Relaxed structures from a DFT study of Zr on Al's site next to interstitial H in Al2O3 (R-3c)

They can include metastable forms, forms that only their symmetry keeps from distorting, and reference structures, such as a clean host or a free molecule. Many lattices were held, and may come from another functional. Learned potentials proposed many of the starting structures, and made any amorphous part.

A supercell with the defect (31 Al, 1 H, 48 O and 1 Zr atoms, charge -1, net moment 1 μB), relaxed in r2SCAN:
81
Lattice="4.7596 8.2438 0 9.5191 0 0 4.7596 -2.7479 -8.6642" pbc="T T T"
Al 9.521 -0.003 -8.414
Al 14.271 0.001 -8.414
Al 11.9 4.12 -8.44
Al 16.661 4.13 -8.412
O 5.694 -1.358 -7.578
O 10.435 -1.369 -7.56
O 7.864 -0.103 -7.585
O 12.632 -0.109 -7.558
O 10.227 1.493 -7.58
O 15.016 1.485 -7.587
O 8.054 2.741 -7.586
O 12.823 2.752 -7.59
O 10.25 4.007 -7.591
O 15.017 3.99 -7.572
O 12.622 5.611 -7.587
O 17.384 5.607 -7.557
Al 11.895 1.379 -6.764
Al 9.522 5.498 -6.767
Al 14.28 5.493 -6.759
Al 7.14 1.374 -6.737
Al 7.137 -1.377 -6.271
Al 9.528 2.741 -6.274
Al 14.281 2.756 -6.272
Al 11.899 -1.37 -6.051
O 4.161 -1.48 -5.464
O 8.776 -1.49 -5.453
O 11.095 0.225 -5.474
O 13.365 1.391 -5.463
O 8.808 4.218 -5.464
O 15.681 5.383 -5.468
O 6.425 0.116 -5.421
O 8.587 1.382 -5.418
O 6.412 2.622 -5.421
O 11.174 2.665 -5.426
O 13.529 4.22 -5.422
O 11.007 5.478 -5.425
Al 4.792 0.047 -4.582
Al 9.474 0.001 -4.57
Al 7.163 4.083 -4.585
Al 11.907 4.117 -4.573
H 11.882 -1.352 -4.363
Al 7.143 1.38 -4.091
Al 11.886 1.417 -4.127
Al 9.581 5.463 -4.14
Al 14.243 5.467 -4.116
O 3.48 0.273 -3.276
O 12.636 2.885 -3.259
O 10.461 4.094 -3.261
O 8.016 5.124 -3.292
O 12.593 5.377 -3.258
O 14.687 6.988 -3.253
O 7.98 0.034 -3.229
O 5.558 1.312 -3.23
O 10.237 1.259 -3.244
O 7.875 2.791 -3.232
O 5.691 4.124 -3.242
O 10.226 6.982 -3.239
Zr 7.164 6.883 -2.603
Al 9.52 2.745 -2.402
Al 4.762 2.756 -2.404
Al 11.887 6.867 -2.401
Al 9.453 0.016 -1.913
Al 4.803 0.053 -1.9
Al 7.155 4.069 -1.911
Al 11.897 4.121 -1.938
O 6.423 -0.103 -1.051
O 4.033 1.509 -1.061
O 8.775 1.496 -1.053
O 6.217 2.738 -1.052
O 10.978 2.751 -1.089
O 4.023 4.011 -1.09
O 8.803 4 -1.065
O 11.17 5.602 -1.089
O 13.329 6.868 -1.058
O 1.567 -0.07 -1.015
O 6.397 5.527 -1.02
O 8.689 6.921 -0.995
Al 2.369 1.384 -0.234
Al 7.138 1.377 -0.154
Al 4.747 5.486 -0.237
Al 9.535 5.497 -0.233

A supercell with the defect (31 Al, 1 H, 48 O and 1 Zr atoms, charge -1, net moment 1 μB), relaxed in HSE06:
81
Lattice="4.7596 8.2438 0 9.5191 0 0 4.7596 -2.7479 -8.6642" pbc="T T T"
Al 9.52 -0.004 -8.413
Al 14.271 0.002 -8.414
Al 11.901 4.12 -8.437
Al 16.662 4.129 -8.411
O 5.694 -1.358 -7.58
O 10.435 -1.368 -7.559
O 7.864 -0.103 -7.585
O 12.633 -0.109 -7.558
O 10.227 1.494 -7.581
O 15.017 1.485 -7.587
O 8.055 2.741 -7.586
O 12.823 2.752 -7.59
O 10.25 4.007 -7.591
O 15.017 3.99 -7.573
O 12.622 5.611 -7.587
O 17.383 5.607 -7.557
Al 11.896 1.379 -6.765
Al 9.522 5.498 -6.769
Al 14.28 5.493 -6.76
Al 7.14 1.374 -6.738
Al 7.137 -1.376 -6.269
Al 9.528 2.741 -6.272
Al 14.281 2.757 -6.27
Al 11.899 -1.37 -6.047
O 4.161 -1.482 -5.465
O 8.776 -1.49 -5.452
O 11.096 0.226 -5.475
O 13.365 1.392 -5.462
O 8.808 4.218 -5.463
O 15.68 5.383 -5.469
O 6.425 0.117 -5.421
O 8.587 1.382 -5.418
O 6.412 2.623 -5.421
O 11.175 2.665 -5.425
O 13.53 4.221 -5.422
O 11.007 5.479 -5.424
Al 4.79 0.046 -4.583
Al 9.474 0 -4.571
Al 7.163 4.085 -4.585
Al 11.907 4.118 -4.574
H 11.878 -1.352 -4.359
Al 7.142 1.38 -4.089
Al 11.887 1.418 -4.127
Al 9.581 5.463 -4.139
Al 14.245 5.469 -4.114
O 3.477 0.269 -3.277
O 12.636 2.885 -3.259
O 10.462 4.094 -3.26
O 8.015 5.126 -3.29
O 12.594 5.377 -3.257
O 14.691 6.99 -3.253
O 7.981 0.034 -3.229
O 5.556 1.31 -3.23
O 10.238 1.259 -3.244
O 7.875 2.792 -3.232
O 5.691 4.123 -3.242
O 10.226 6.982 -3.239
Zr 7.163 6.883 -2.598
Al 9.52 2.745 -2.404
Al 4.761 2.755 -2.406
Al 11.887 6.867 -2.402
Al 9.451 0.016 -1.912
Al 4.804 0.053 -1.899
Al 7.155 4.067 -1.91
Al 11.898 4.121 -1.937
O 6.423 -0.104 -1.051
O 4.033 1.509 -1.062
O 8.776 1.496 -1.053
O 6.216 2.737 -1.052
O 10.979 2.751 -1.089
O 4.024 4.01 -1.09
O 8.803 4 -1.065
O 11.171 5.602 -1.09
O 13.33 6.867 -1.058
O 1.569 -0.072 -1.018
O 6.398 5.529 -1.023
O 8.687 6.919 -0.999
Al 2.368 1.384 -0.236
Al 7.138 1.377 -0.154
Al 4.748 5.485 -0.238
Al 9.535 5.498 -0.235

A supercell with the defect (31 Al, 1 H, 48 O and 1 Zr atoms, charge -1, net moment 1 μB), relaxed in PBEsol:
81
Lattice="4.7596 8.2438 0 9.5191 0 0 4.7596 -2.7479 -8.6642" pbc="T T T"
Al 9.521 -0.002 -8.412
Al 14.271 0.001 -8.411
Al 11.901 4.12 -8.441
Al 16.66 4.13 -8.41
O 5.696 -1.358 -7.579
O 10.438 -1.368 -7.558
O 7.865 -0.104 -7.584
O 12.631 -0.112 -7.555
O 10.226 1.496 -7.584
O 15.015 1.485 -7.586
O 8.056 2.742 -7.585
O 12.824 2.752 -7.591
O 10.25 4.006 -7.592
O 15.016 3.988 -7.575
O 12.621 5.612 -7.588
O 17.382 5.61 -7.555
Al 11.894 1.382 -6.766
Al 9.524 5.497 -6.769
Al 14.279 5.49 -6.761
Al 7.14 1.374 -6.739
Al 7.138 -1.377 -6.267
Al 9.527 2.742 -6.271
Al 14.281 2.754 -6.268
Al 11.899 -1.37 -6.065
O 4.161 -1.479 -5.464
O 11.09 0.226 -5.481
O 13.361 1.388 -5.459
O 8.808 4.222 -5.461
O 15.683 5.381 -5.472
O 8.78 -1.492 -5.449
O 6.427 0.117 -5.421
O 8.587 1.383 -5.418
O 6.412 2.622 -5.421
O 11.175 2.663 -5.427
O 13.531 4.221 -5.423
O 11.007 5.478 -5.427
Al 4.792 0.046 -4.582
Al 9.475 0 -4.57
Al 7.163 4.087 -4.584
Al 11.908 4.116 -4.575
H 11.872 -1.347 -4.36
Al 7.143 1.381 -4.092
Al 11.882 1.407 -4.124
Al 9.581 5.468 -4.137
Al 14.253 5.467 -4.112
O 3.479 0.266 -3.264
O 12.633 2.881 -3.259
O 10.462 4.096 -3.261
O 8.015 5.133 -3.281
O 12.596 5.374 -3.258
O 7.983 0.035 -3.23
O 5.557 1.308 -3.231
O 10.232 1.26 -3.245
O 7.873 2.798 -3.233
O 5.692 4.12 -3.243
O 10.229 6.984 -3.239
O 14.689 6.988 -3.241
Zr 7.16 6.885 -2.597
Al 9.518 2.749 -2.404
Al 4.76 2.752 -2.407
Al 11.891 6.866 -2.404
Al 4.803 0.049 -1.897
Al 9.454 0.019 -1.911
Al 7.153 4.072 -1.909
Al 11.898 4.12 -1.937
O 6.425 -0.105 -1.051
O 4.035 1.509 -1.06
O 8.775 1.499 -1.053
O 6.215 2.737 -1.053
O 10.977 2.751 -1.089
O 4.025 4.008 -1.091
O 8.803 3.998 -1.063
O 11.172 5.603 -1.089
O 13.329 6.869 -1.056
O 1.569 -0.074 -1.017
O 6.399 5.532 -1.024
O 8.684 6.919 -1.001
Al 2.371 1.384 -0.237
Al 7.137 1.377 -0.161
Al 4.747 5.487 -0.24
Al 9.535 5.496 -0.236

A supercell with the defect (31 Al, 1 H, 48 O and 1 Zr atoms, charge -1, net moment 1 μB), relaxed in RPBE:
81
Lattice="4.7596 8.2438 0 9.5191 0 0 4.7596 -2.7479 -8.6642" pbc="T T T"
Al 9.521 -0.003 -8.411
Al 14.271 0.001 -8.411
Al 11.901 4.121 -8.443
Al 16.661 4.13 -8.409
O 5.692 -1.358 -7.579
O 10.434 -1.368 -7.557
O 7.866 -0.1 -7.584
O 12.633 -0.109 -7.554
O 10.228 1.492 -7.584
O 15.018 1.482 -7.586
O 8.051 2.741 -7.586
O 12.82 2.753 -7.592
O 10.252 4.01 -7.592
O 15.018 3.992 -7.575
O 12.623 5.608 -7.588
O 17.383 5.606 -7.554
Al 11.895 1.381 -6.768
Al 9.524 5.497 -6.771
Al 14.279 5.491 -6.762
Al 7.14 1.374 -6.739
Al 7.138 -1.376 -6.268
Al 9.527 2.741 -6.272
Al 14.281 2.755 -6.269
Al 11.899 -1.369 -6.054
O 4.161 -1.475 -5.464
O 8.778 -1.489 -5.451
O 11.088 0.224 -5.48
O 13.366 1.389 -5.461
O 8.806 4.218 -5.462
O 15.686 5.38 -5.471
O 6.425 0.113 -5.421
O 8.591 1.383 -5.418
O 6.41 2.625 -5.421
O 11.172 2.667 -5.428
O 13.529 4.217 -5.424
O 11.011 5.478 -5.427
Al 4.791 0.047 -4.582
Al 9.474 -0.001 -4.569
Al 7.165 4.086 -4.584
Al 11.908 4.116 -4.575
H 11.874 -1.349 -4.364
Al 7.143 1.381 -4.092
Al 11.88 1.411 -4.126
Al 9.583 5.468 -4.139
Al 14.251 5.465 -4.114
O 3.476 0.273 -3.267
O 12.637 2.88 -3.26
O 10.459 4.095 -3.261
O 8.022 5.13 -3.283
O 12.597 5.378 -3.259
O 7.979 0.035 -3.23
O 5.559 1.312 -3.231
O 10.236 1.261 -3.243
O 7.875 2.792 -3.232
O 5.689 4.122 -3.242
O 10.228 6.98 -3.239
O 14.686 6.983 -3.242
Zr 7.161 6.885 -2.605
Al 9.519 2.748 -2.404
Al 4.76 2.753 -2.407
Al 11.89 6.866 -2.404
Al 9.453 0.019 -1.909
Al 4.803 0.05 -1.896
Al 7.153 4.07 -1.908
Al 11.898 4.12 -1.937
O 6.423 -0.101 -1.051
O 4.032 1.506 -1.059
O 8.773 1.495 -1.052
O 6.219 2.736 -1.052
O 10.981 2.751 -1.089
O 4.022 4.012 -1.091
O 8.801 4.002 -1.063
O 11.17 5.599 -1.09
O 13.332 6.869 -1.056
O 1.565 -0.07 -1.017
O 6.398 5.527 -1.024
O 8.688 6.92 -1
Al 2.37 1.383 -0.237
Al 7.137 1.377 -0.157
Al 4.747 5.487 -0.24
Al 9.535 5.496 -0.237
